Relaxed structures: Fddd BaAu2P4(001) on P63mc CdSe(10-10)

4 cells of BaAu2P4(001) on 4 of CdSe(10-10), with [110] along [2-42-3]; the film is strained by +4.0% and +1.2% in the plane and −2.8% along its normal. The learned potential PET-MAD placed the film on the substrate, for up to three pairs of terminations. DFT then relaxed up to 6 Å on each side of the interface, with the rest of the substrate held and the rest of the film rigid, and the same atoms of each slab alone.

The strained slab of Fddd BaAu2P4(001) alone (40 Au, 20 Ba and 80 P atoms), relaxed in r2SCAN+rVV10:
140
Lattice="8.6569 7.0487 0 -8.6569 7.0487 0 0 0 38.4" pbc="T T F"
P -1.29 6.221 6.62
P 3.038 9.746 6.62
Au -3.51 5.478 6.856
Au 0.819 9.002 6.856
P 0.019 2.624 7.329
P -5.705 4.661 7.253
P 4.347 6.148 7.329
P -1.376 8.185 7.254
Au 2.188 3.321 7.833
Au 6.516 6.846 7.833
P 0.013 0.696 8.246
P 4.341 4.22 8.246
Ba -2.843 2.84 8.63
Ba 1.486 6.364 8.63
Ba -4.372 7.897 8.775
Ba -0.043 11.421 8.775
P 1.489 2.646 10.535
P -5.064 4.339 10.527
P -1.918 6.008 10.51
P 5.817 6.17 10.535
P -0.736 7.863 10.528
P 2.411 9.533 10.51
P 0.394 0.746 10.552
P 4.722 4.27 10.552
Au -0.254 4.281 10.7
Au 4.074 7.805 10.7
Au -6.651 6.079 10.771
Au -2.323 9.603 10.771
Au -2.384 2.539 12.297
Au 1.945 6.063 12.297
Au -4.548 7.826 12.297
Au -0.22 11.35 12.297
P -0.722 0.833 12.508
P 2.447 2.483 12.508
P -4.046 4.245 12.508
P 3.607 4.357 12.508
P 6.776 6.008 12.508
P -2.886 6.12 12.508
P 0.283 7.77 12.508
P 1.443 9.644 12.508
Ba -0.218 4.299 14.191
Ba -6.711 6.061 14.191
Ba 4.11 7.823 14.191
Ba -2.383 9.585 14.191
P -3.383 4.083 15.837
P 2.944 4.509 15.843
P -3.548 6.271 15.843
P 0.945 7.607 15.837
P 7.273 8.033 15.843
P -5.548 9.369 15.837
P 0.78 9.796 15.843
P -1.219 12.893 15.837
Au 0.861 1.655 16.026
Au 5.189 5.18 16.026
Au -1.304 6.942 16.026
Au 3.025 10.466 16.026
Au -0.222 4.303 17.642
Au -6.715 6.065 17.642
Au 4.106 7.827 17.642
Au -2.387 9.589 17.642
P -2.47 3.628 17.818
P 2.03 4.964 17.823
P -4.462 6.726 17.823
P 1.859 7.153 17.818
P 6.359 8.488 17.823
P -4.634 8.915 17.818
P -0.134 10.25 17.823
P -0.306 12.439 17.818
Ba 0.863 1.658 19.479
Ba 5.191 5.182 19.479
Ba -1.301 6.944 19.479
Ba 3.027 10.469 19.479
P -1.802 3.474 21.159
P 1.366 5.123 21.162
P -5.127 6.885 21.162
P 2.527 6.998 21.159
P 5.695 8.647 21.162
P -3.966 8.76 21.159
P -0.798 10.41 21.162
P 0.363 12.285 21.159
Au 3.03 3.419 21.368
Au -3.462 5.181 21.368
Au 7.359 6.944 21.368
Au 0.866 8.706 21.368
Au 0.862 1.658 22.927
Au 5.191 5.182 22.927
Au -1.302 6.945 22.927
Au 3.027 10.469 22.927
P -0.799 3.364 23.138
P 0.36 5.238 23.138
P 3.529 6.889 23.138
P -6.132 7.001 23.138
P -2.963 8.651 23.138
P 4.689 8.763 23.138
P -1.804 10.525 23.138
P 1.365 12.175 23.138
Ba 3.028 3.418 24.821
Ba -3.465 5.18 24.821
Ba 7.356 6.942 24.821
Ba 0.864 8.704 24.821
P -0.137 3.201 26.467
P -0.302 5.39 26.473
P 4.191 6.726 26.467
P -6.795 7.152 26.473
P -2.301 8.488 26.467
P 4.027 8.914 26.473
P -2.466 10.677 26.473
P 2.027 12.012 26.467
Au -2.386 2.536 26.656
Au 1.943 6.061 26.656
Au -4.55 7.823 26.656
Au -0.222 11.347 26.656
Au 3.026 3.449 28.22
Au -3.466 5.211 28.22
Au 7.355 6.973 28.22
Au 0.862 8.736 28.22
P 0.803 2.822 28.41
P -1.261 5.92 28.445
P 5.131 6.346 28.41
P -7.754 7.682 28.445
P -1.361 8.108 28.41
P 3.067 9.445 28.445
P -3.426 11.207 28.445
P 2.967 11.633 28.41
Ba -2.026 2.723 30.09
Ba 2.303 6.248 30.09
Ba -4.19 8.01 30.09
Ba 0.139 11.534 30.09
P -1.027 5.843 30.968
P -7.519 7.605 30.968
P 3.302 9.367 30.968
P -3.191 11.129 30.968
Au 0.495 4.045 31.472
Au -5.998 5.808 31.472
Au 4.823 7.57 31.472
Au -1.67 9.332 31.472
P 2.027 2.294 31.713
P -4.465 4.056 31.713
P 6.356 5.818 31.713
P -0.137 7.58 31.713
